Relaxed surfaces of ZrNbRu2 (Fm-3m)

Miller indices refer to the conventional cell with roughly a = 6.5 Å. A slab's termination, or an adsorbate's site, needn't be the most stable one. Unless it was free, the lattice is the bulk crystal's, which may come from another functional.

A (110) slab (5 Nb, 10 Ru and 5 Zr atoms), relaxed in r2SCAN:
20
Lattice="4.5352 0 0 0 6.4138 0 0 0 24.0705" pbc="T T F"
Zr 0 0 7.29
Nb 0 3.207 7.538
Ru 2.268 1.639 7.698
Ru 2.268 4.774 7.698
Nb 2.268 0 9.661
Ru 0 1.579 9.755
Zr 2.268 3.207 9.778
Ru 0 4.835 9.755
Zr 0 0 12.035
Ru 2.268 1.601 12.035
Nb 0 3.207 12.035
Ru 2.268 4.812 12.035
Ru 0 1.579 14.315
Zr 2.268 3.207 14.293
Ru 0 4.835 14.315
Nb 2.268 0 14.409
Ru 2.268 1.639 16.373
Ru 2.268 4.774 16.373
Nb 0 3.207 16.532
Zr 0 0 16.78

A (211) slab (8 Nb, 16 Ru and 8 Zr atoms, net moment 2.6 μB), relaxed in r2SCAN:
32
Lattice="4.5352 0 0 0 11.109 0 0 0 24.1645" pbc="T T F"
Zr 2.268 3.757 7.489
Ru 2.268 0.854 7.748
Nb 2.268 9.258 7.692
Ru 2.268 6.378 7.787
Zr 0 0.09 8.62
Nb 0 5.608 8.723
Ru 0 2.967 8.884
Ru 0 8.463 8.859
Nb 2.268 1.846 10.036
Ru 2.268 4.598 10.146
Zr 2.268 7.372 10.131
Ru 2.268 10.175 10.107
Ru 0 0.908 11.386
Zr 0 3.688 11.421
Ru 0 6.454 11.434
Nb 0 9.284 11.383
Zr 2.268 0.015 12.743
Ru 2.268 8.358 12.73
Ru 2.268 2.795 12.779
Nb 2.268 5.528 12.781
Zr 0 7.44 14.033
Ru 0 10.214 14.018
Nb 0 1.857 14.128
Ru 0 4.637 14.058
Ru 2.268 0.736 15.281
Ru 2.268 6.349 15.306
Nb 2.268 9.204 15.442
Zr 2.268 3.613 15.545
Ru 0 2.849 16.416
Ru 0 8.434 16.377
Nb 0 5.554 16.472
Zr 0 11.055 16.676

A (531) slab (10 Nb, 20 Ru and 10 Zr atoms, net moment 0.7 μB), relaxed in r2SCAN with the first 16 atoms held:
40
Lattice="7.8553 0 0 -1.3092 7.7454 0 0 0 25.5703" pbc="T T F"
Nb 1.309 6.86 10.752
Ru 1.309 1.549 11.023
Zr 0 3.983 11.294
Ru 6.546 6.418 11.565
Nb 6.546 1.106 11.837
Ru 5.237 3.541 12.108
Zr 3.928 5.975 12.379
Ru 3.928 0.664 12.65
Nb 2.618 3.098 12.921
Ru 1.309 5.532 13.192
Zr 1.309 0.221 13.463
Ru 0 2.656 13.734
Nb 6.546 5.09 14.005
Ru 5.237 7.524 14.276
Zr 5.237 2.213 14.547
Ru 3.928 4.647 14.818
Nb 5.195 0.972 7.785
Zr 2.536 5.712 7.986
Ru 3.772 3.375 8.08
Ru 2.74 0.441 8.538
Nb 1.31 2.818 8.631
Zr -1.212 7.627 8.89
Ru 0.08 5.215 9.047
Ru 6.601 2.32 9.444
Nb 5.28 4.85 9.523
Ru 4.006 7.248 9.904
Zr 3.952 2.016 10.261
Ru 2.633 4.447 10.52
Nb 2.656 7.087 15.154
Ru 2.614 1.808 15.314
Zr 1.228 4.279 15.776
Ru -0.012 6.813 15.808
Nb -0.044 1.384 16.28
Ru 6.413 3.784 16.284
Ru 5.181 0.911 16.782
Zr 5.348 6.235 16.896
Nb 3.954 3.337 17.215
Ru 2.842 5.712 17.267
Zr 2.628 0.395 17.799
Ru 1.536 2.674 17.78

A (531) slab (10 Nb, 20 Ru and 10 Zr atoms, net moment 1.4 μB), relaxed in r2SCAN with the first 16 atoms held:
40
Lattice="7.8553 0 0 -1.3092 7.7454 0 0 0 25.5703" pbc="T T F"
Zr 3.928 5.975 10.752
Ru 3.928 0.664 11.023
Nb 2.618 3.098 11.294
Ru 1.309 5.532 11.565
Zr 1.309 0.221 11.837
Ru 0 2.656 12.108
Nb 6.546 5.09 12.379
Ru 5.237 7.524 12.65
Zr 5.237 2.213 12.921
Ru 3.928 4.647 13.192
Nb 2.618 7.081 13.463
Ru 2.618 1.77 13.734
Zr 1.309 4.205 14.005
Ru 0 6.639 14.276
Nb 0 1.328 14.547
Ru 6.546 3.762 14.818
Zr 7.805 0.039 7.646
Ru 6.318 2.465 8.023
Nb 5.145 4.758 8.161
Zr 3.808 1.914 8.408
Ru 4.019 7.253 8.513
Ru 2.754 4.405 9.039
Nb 1.419 6.793 9.125
Zr 0.087 3.957 9.407
Ru 1.322 1.406 9.484
Ru 6.606 6.362 9.914
Nb 6.516 1.129 10.173
Ru 5.269 3.521 10.508
Zr 5.21 6.175 15.058
Ru 5.206 0.93 15.337
Nb 3.905 3.351 15.788
Ru 2.592 5.879 15.858
Ru 1.25 2.993 16.266
Zr 2.511 0.508 16.404
Nb -0.008 5.338 16.69
Ru 6.401 7.723 16.755
Ru 5.399 4.859 17.261
Zr 6.681 2.454 17.405
Nb 3.953 7.328 17.622
Ru 4.221 1.849 17.823

A (331) slab (14 Nb, 28 Ru and 14 Zr atoms, net moment 0.1 μB), relaxed in r2SCAN:
56
Lattice="9.0705 0 0 2.2676 9.8843 0 0 0 25.3" pbc="T T F"
Zr 2.266 9.877 7.578
Ru 4.29 8.328 8.159
Ru 9.316 8.326 8.151
Nb 2.269 6.709 8.306
Nb 6.807 6.646 8.424
Zr 6.805 3.544 8.754
Zr 2.268 3.567 8.782
Ru 4.55 5.222 8.795
Ru 9.059 5.204 8.788
Ru 9.074 1.967 9.429
Ru 4.531 2.062 9.509
Nb 2.331 0.51 9.616
Nb 6.735 0.512 9.608
Ru 6.805 8.815 10.081
Ru 2.267 8.847 10.153
Zr 4.519 7.281 10.469
Zr 9.088 7.289 10.463
Ru 2.266 5.678 10.803
Ru 6.807 5.693 10.786
Nb 4.539 4.124 11.097
Nb 9.068 4.14 11.097
Ru 2.243 2.647 11.513
Ru 6.829 2.651 11.493
Zr 4.537 1.061 11.908
Zr 9.068 1.053 11.912
Ru 4.53 9.395 12.266
Ru 9.077 9.401 12.274
Nb 6.805 7.82 12.614
Nb 2.265 7.786 12.686
Ru 4.541 6.212 13.034
Ru 9.064 6.205 13.025
Zr 2.266 4.661 13.392
Zr 6.806 4.669 13.388
Ru 4.56 3.076 13.787
Ru 9.045 3.072 13.807
Nb 2.264 1.598 14.203
Nb 6.805 1.582 14.203
Ru 4.537 0.045 14.497
Ru 9.067 0.03 14.514
Zr 4.552 8.325 14.831
Zr 9.053 8.318 14.837
Ru 6.803 6.76 15.147
Ru 2.265 6.792 15.219
Nb 4.472 5.212 15.684
Nb 9.139 5.211 15.692
Ru 2.272 3.661 15.791
Ru 6.799 3.755 15.871
Ru 2.253 0.5 16.505
Ru 6.814 0.518 16.512
Zr 4.535 2.155 16.518
Zr 9.069 2.178 16.546
Nb 2.263 8.961 16.876
Nb 6.801 8.898 16.994
Ru 4.78 7.279 17.141
Ru 8.824 7.28 17.149
Zr 6.804 5.73 17.722

A (311) slab (12 Nb, 24 Ru and 12 Zr atoms, net moment 2.6 μB), relaxed in r2SCAN:
48
Lattice="7.8553 0 0 2.6184 8.6843 0 0 0 26.603" pbc="T T F"
Nb 2.533 3.986 7.76
Ru 6.36 0.452 8.246
Ru 7.804 4.777 8.321
Zr 3.863 1.081 8.379
Zr 5.285 5.611 8.385
Ru 1.445 2.12 9.086
Ru 2.702 6.123 9.095
Nb 6.528 2.763 9.317
Nb 7.91 7.105 9.356
Ru 3.997 3.534 9.878
Ru 5.38 7.856 9.988
Zr 2.709 8.672 10.175
Zr 9.125 4.353 10.501
Ru 5.233 0.807 10.88
Ru 6.498 5.13 10.931
Nb 2.643 1.572 11.323
Nb 3.954 5.919 11.335
Ru 7.821 2.329 11.849
Ru 9.17 6.769 11.851
Zr 5.245 3.158 12.334
Zr 6.565 7.493 12.341
Ru 2.622 3.949 12.843
Ru 3.931 8.288 12.767
Nb 6.586 0.394 13.214
Nb 7.815 4.738 13.389
Ru 3.924 1.182 13.76
Ru 5.233 5.528 13.836
Zr 1.302 1.974 14.269
Zr 2.6 6.323 14.262
Ru 6.58 2.803 14.754
Ru 7.85 7.047 14.752
Nb 3.903 3.56 15.28
Nb 5.21 7.897 15.268
Ru 0.048 0.002 15.672
Ru 1.313 4.325 15.723
Zr 5.277 0.778 16.102
Zr 6.456 5.143 16.428
Ru 3.785 5.96 16.615
Ru 2.549 1.598 16.725
Nb 9.11 6.711 17.247
Nb 7.873 2.369 17.286
Ru 5.101 3.012 17.517
Ru 6.463 7.693 17.508
Zr 2.683 4.051 18.224
Zr 3.88 8.205 18.218
Ru 6.598 0.354 18.282
Ru 8.042 4.679 18.357
Nb 4.013 1.146 18.843
